Relaxed structures from a DFT study of SiMe3(NMe2) adsorbed on bare Cu(111)

They can include metastable forms and reference structures, such as a clean host or a free molecule. Learned potentials proposed many of the starting structures, and made any amorphous part.

A slab (C5Cu64H15NSi), relaxed in r2SCAN+rVV10 with the first 32 atoms held:
86
Lattice="10.07 0 0 -5.035 8.7209 0 0 0 27" pbc="T T F"
Cu 0 1.454 5
Cu 2.518 1.454 5
Cu 5.035 1.454 5
Cu 7.553 1.454 5
Cu -1.259 3.634 5
Cu 1.259 3.634 5
Cu 3.776 3.634 5
Cu 6.294 3.634 5
Cu -2.518 5.814 5
Cu 0 5.814 5
Cu 2.518 5.814 5
Cu 5.035 5.814 5
Cu -3.776 7.994 5
Cu -1.259 7.994 5
Cu 1.259 7.994 5
Cu 3.776 7.994 5
Cu 1.259 0.727 7.056
Cu 3.776 0.727 7.056
Cu 6.294 0.727 7.056
Cu 8.811 0.727 7.056
Cu 0 2.907 7.056
Cu 2.518 2.907 7.056
Cu 5.035 2.907 7.056
Cu 7.553 2.907 7.056
Cu -1.259 5.087 7.056
Cu 1.259 5.087 7.056
Cu 3.776 5.087 7.056
Cu 6.294 5.087 7.056
Cu -2.518 7.267 7.056
Cu 0 7.267 7.056
Cu 2.518 7.267 7.056
Cu 5.035 7.267 7.056
Cu 2.501 0.009 9.139
Cu 4.977 0.01 9.135
Cu 7.515 0.022 9.088
Cu 10.034 0.023 9.088
Cu 1.22 2.199 9.086
Cu 3.738 2.203 9.088
Cu 6.26 2.199 9.085
Cu 8.775 2.201 9.086
Cu -0.038 4.385 9.089
Cu 2.479 4.382 9.093
Cu 4.998 4.383 9.094
Cu 7.518 4.385 9.09
Cu -1.297 6.587 9.138
Cu 1.223 6.56 9.088
Cu 3.738 6.565 9.091
Cu 6.256 6.561 9.092
Cu -0.051 1.481 11.118
Cu 2.464 1.502 11.1
Cu 4.993 1.5 11.094
Cu 7.511 1.482 11.115
Cu -1.303 3.655 11.114
Cu 1.21 3.661 11.12
Cu 3.728 3.668 11.126
Cu 6.246 3.658 11.115
Cu -2.574 5.835 11.111
Cu -0.036 5.833 11.112
Cu 2.476 5.84 11.123
Cu 4.978 5.841 11.122
Cu -3.843 8.017 11.108
Cu 1.232 8.014 11.101
Cu 3.73 8.023 11.13
Cu -1.306 8.011 11.394
H -2.703 5.166 13.336
H 5.037 1.228 13.444
H 2.683 1.36 13.421
H 0.507 5.69 13.429
N -1.275 8.28 13.702
H 0.844 8.417 13.717
H -3.358 8.681 13.818
C 5.009 0.286 14.009
C 2.629 0.45 14.033
H 6.309 6.359 14.094
C -2.858 5.763 14.244
C 0.218 5.813 14.481
Si -1.36 6.774 14.688
H 0.086 4.807 14.89
H 1.06 6.278 15
H 5.083 0.539 15.076
H 2.651 0.758 15.087
H 7.012 5.056 15.055
C -1.53 7.252 16.495
H -2.506 7.685 16.721
H -0.762 7.95 16.833
H -1.43 6.347 17.101

A slab (C5Cu64H15NSi), relaxed in r2SCAN+rVV10 with the first 32 atoms held:
86
Lattice="10.07 0 0 -5.035 8.7209 0 0 0 27" pbc="T T F"
Cu 0 1.454 5
Cu 2.518 1.454 5
Cu 5.035 1.454 5
Cu 7.553 1.454 5
Cu -1.259 3.634 5
Cu 1.259 3.634 5
Cu 3.776 3.634 5
Cu 6.294 3.634 5
Cu -2.518 5.814 5
Cu 0 5.814 5
Cu 2.518 5.814 5
Cu 5.035 5.814 5
Cu -3.776 7.994 5
Cu -1.259 7.994 5
Cu 1.259 7.994 5
Cu 3.776 7.994 5
Cu 1.259 0.727 7.056
Cu 3.776 0.727 7.056
Cu 6.294 0.727 7.056
Cu 8.811 0.727 7.056
Cu 0 2.907 7.056
Cu 2.518 2.907 7.056
Cu 5.035 2.907 7.056
Cu 7.553 2.907 7.056
Cu -1.259 5.087 7.056
Cu 1.259 5.087 7.056
Cu 3.776 5.087 7.056
Cu 6.294 5.087 7.056
Cu -2.518 7.267 7.056
Cu 0 7.267 7.056
Cu 2.518 7.267 7.056
Cu 5.035 7.267 7.056
Cu 2.479 0.021 9.088
Cu 4.995 0.02 9.091
Cu 7.515 0.021 9.092
Cu 10.036 0.024 9.091
Cu 1.22 2.225 9.137
Cu 3.74 2.2 9.088
Cu 6.255 2.203 9.09
Cu 8.774 2.202 9.094
Cu -0.016 4.37 9.138
Cu 2.458 4.37 9.135
Cu 4.997 4.383 9.086
Cu 7.519 4.384 9.089
Cu -1.298 6.561 9.088
Cu 1.22 6.563 9.088
Cu 3.741 6.56 9.085
Cu 6.256 6.562 9.089
Cu -0.055 1.474 11.113
Cu 2.481 1.464 11.105
Cu 4.992 1.476 11.121
Cu 7.496 1.479 11.117
Cu -1.319 3.66 11.114
Cu 3.749 3.658 11.099
Cu 6.246 3.661 11.118
Cu -2.567 5.845 11.12
Cu 4.991 5.842 11.12
Cu -0.057 5.859 11.102
Cu 2.477 5.859 11.096
Cu -3.819 8.016 11.119
Cu -1.307 8.022 11.129
Cu 1.208 8.03 11.121
Cu 3.727 8.019 11.114
Cu 1.204 3.654 11.394
H 9.444 1.063 13.344
H 3.532 3.709 13.426
H -1.681 4.152 13.426
H 2.297 5.718 13.444
N 1.435 3.803 13.706
H 0.551 5.733 13.733
H 2.774 2.158 13.811
C 2.754 3.226 14.033
C 1.486 5.246 14.015
H 0.932 0.704 14.096
C -0.022 1.212 14.249
C -1.448 3.94 14.477
Si 0.15 3.011 14.691
H 7.798 3.335 14.866
H -1.449 4.893 15.011
H 9.526 0.699 15.064
H 3.014 3.384 15.089
H 1.684 5.429 15.081
C 0.645 3.096 16.499
H 1.489 2.444 16.731
H 0.892 4.105 16.834
H -0.201 2.755 17.103

A slab (C5Cu64H15NSi), relaxed in rev-vdW-DF2 with the first 32 atoms held:
86
Lattice="10.204 0 0 -5.102 8.8369 0 0 0 27.3591" pbc="T T F"
Cu 0 1.473 5.066
Cu 2.551 1.473 5.066
Cu 5.102 1.473 5.066
Cu 7.653 1.473 5.066
Cu -1.276 3.682 5.066
Cu 1.276 3.682 5.066
Cu 3.826 3.682 5.066
Cu 6.378 3.682 5.066
Cu -2.551 5.891 5.066
Cu 0 5.891 5.066
Cu 2.551 5.891 5.066
Cu 5.102 5.891 5.066
Cu -3.826 8.1 5.066
Cu -1.276 8.1 5.066
Cu 1.276 8.1 5.066
Cu 3.826 8.1 5.066
Cu 1.276 0.737 7.15
Cu 3.826 0.737 7.15
Cu 6.378 0.737 7.15
Cu 8.928 0.737 7.15
Cu 0 2.946 7.15
Cu 2.551 2.946 7.15
Cu 5.102 2.946 7.15
Cu 7.653 2.946 7.15
Cu -1.276 5.155 7.15
Cu 1.276 5.155 7.15
Cu 3.826 5.155 7.15
Cu 6.378 5.155 7.15
Cu -2.551 7.364 7.15
Cu 0 7.364 7.15
Cu 2.552 7.364 7.15
Cu 5.102 7.364 7.15
Cu 7.618 0.02 9.208
Cu 10.171 0.021 9.207
Cu 1.239 2.226 9.204
Cu 3.792 2.23 9.205
Cu 6.346 2.226 9.205
Cu 8.894 2.228 9.207
Cu -0.036 4.441 9.207
Cu 2.516 4.438 9.211
Cu 5.068 4.439 9.213
Cu 7.621 4.44 9.208
Cu 1.243 6.646 9.206
Cu 3.792 6.65 9.211
Cu 6.342 6.646 9.209
Cu 2.536 0.007 9.254
Cu 5.046 0.008 9.252
Cu -1.311 6.672 9.252
Cu 2.504 1.515 11.244
Cu 5.064 1.513 11.243
Cu -0.045 1.497 11.267
Cu 7.615 1.497 11.268
Cu -1.315 3.702 11.265
Cu 1.232 3.705 11.268
Cu 3.783 3.711 11.275
Cu 6.336 3.705 11.266
Cu -2.601 5.91 11.254
Cu -0.032 5.908 11.255
Cu 2.515 5.914 11.27
Cu 5.053 5.915 11.273
Cu -3.885 8.118 11.255
Cu 1.25 8.119 11.253
Cu 3.785 8.126 11.279
Cu -1.317 8.113 11.54
H -2.724 5.385 13.545
H 2.565 1.269 13.634
H 4.934 1.311 13.642
H 0.498 5.774 13.599
N -1.322 8.396 13.971
H -3.44 8.625 14.031
H 0.789 8.69 14.002
C 2.572 0.359 14.263
C 4.968 0.392 14.256
C -2.775 5.809 14.565
C 0.315 5.975 14.671
H 6.47 6.339 14.659
Si -1.294 6.88 14.96
H 1.186 6.524 15.059
H 0.28 4.998 15.18
H 2.538 0.687 15.321
H 5.009 0.705 15.319
H -2.791 4.956 15.265
C -1.392 7.346 16.786
H -2.349 7.82 17.05
H -0.579 8.017 17.098
H -1.306 6.427 17.388

A slab (C5Cu64H15NSi), relaxed in vdW-DF2 with the first 32 atoms held:
86
Lattice="10.6168 0 0 -5.3084 9.1944 0 0 0 28.4661" pbc="T T F"
Cu 0 1.533 5.271
Cu 2.655 1.533 5.271
Cu 5.308 1.533 5.271
Cu 7.963 1.533 5.271
Cu -1.327 3.831 5.271
Cu 1.327 3.831 5.271
Cu 3.981 3.831 5.271
Cu 6.636 3.831 5.271
Cu -2.655 6.13 5.271
Cu 0 6.13 5.271
Cu 2.655 6.13 5.271
Cu 5.308 6.13 5.271
Cu -3.981 8.428 5.271
Cu -1.327 8.428 5.271
Cu 1.327 8.428 5.271
Cu 3.981 8.428 5.271
Cu 1.327 0.766 7.439
Cu 3.981 0.766 7.439
Cu 6.636 0.766 7.439
Cu 9.289 0.766 7.439
Cu 0 3.065 7.439
Cu 2.655 3.065 7.439
Cu 5.308 3.065 7.439
Cu 7.963 3.065 7.439
Cu -1.327 5.363 7.439
Cu 1.327 5.363 7.439
Cu 3.981 5.363 7.439
Cu 6.636 5.363 7.439
Cu -2.655 7.662 7.439
Cu 0 7.662 7.439
Cu 2.655 7.662 7.439
Cu 5.308 7.662 7.439
Cu 2.638 0.009 9.601
Cu 5.278 0.009 9.601
Cu 7.941 0.015 9.584
Cu 10.593 0.015 9.584
Cu 1.302 2.311 9.583
Cu 3.958 2.313 9.584
Cu 6.615 2.311 9.583
Cu 9.267 2.311 9.585
Cu -0.024 4.61 9.584
Cu 2.631 4.611 9.587
Cu 5.285 4.611 9.588
Cu 7.941 4.61 9.585
Cu -1.351 6.918 9.598
Cu 1.306 6.909 9.582
Cu 3.958 6.911 9.586
Cu 6.611 6.909 9.584
Cu -0.024 1.546 11.742
Cu 7.942 1.546 11.741
Cu 2.629 1.554 11.728
Cu 5.289 1.554 11.726
Cu -1.349 3.842 11.739
Cu 1.304 3.843 11.74
Cu 3.958 3.847 11.744
Cu 6.613 3.844 11.74
Cu -2.682 6.14 11.728
Cu -0.017 6.139 11.726
Cu 2.635 6.143 11.74
Cu 5.282 6.144 11.741
Cu -4.012 8.442 11.731
Cu 1.313 8.441 11.728
Cu 3.959 8.443 11.747
Cu -1.349 8.436 11.812
H 0.273 6.107 14.368
H -2.98 6.155 14.385
H 2.803 1.243 14.494
H 5.207 1.22 14.485
H 0.797 9.002 15.044
N -1.318 8.786 15.092
H -3.427 9.046 15.069
C 2.785 0.438 15.238
C 5.216 0.412 15.226
C 0.21 6.241 15.453
C -2.894 6.274 15.47
H 1.138 6.717 15.783
H -3.805 6.762 15.825
H 0.175 5.244 15.904
H -2.867 5.271 15.909
Si -1.329 7.221 15.943
H 2.718 0.909 16.232
H 5.305 0.879 16.221
C -1.314 7.483 17.825
H -0.42 8.025 18.149
H -2.187 8.052 18.159
H -1.325 6.524 18.352
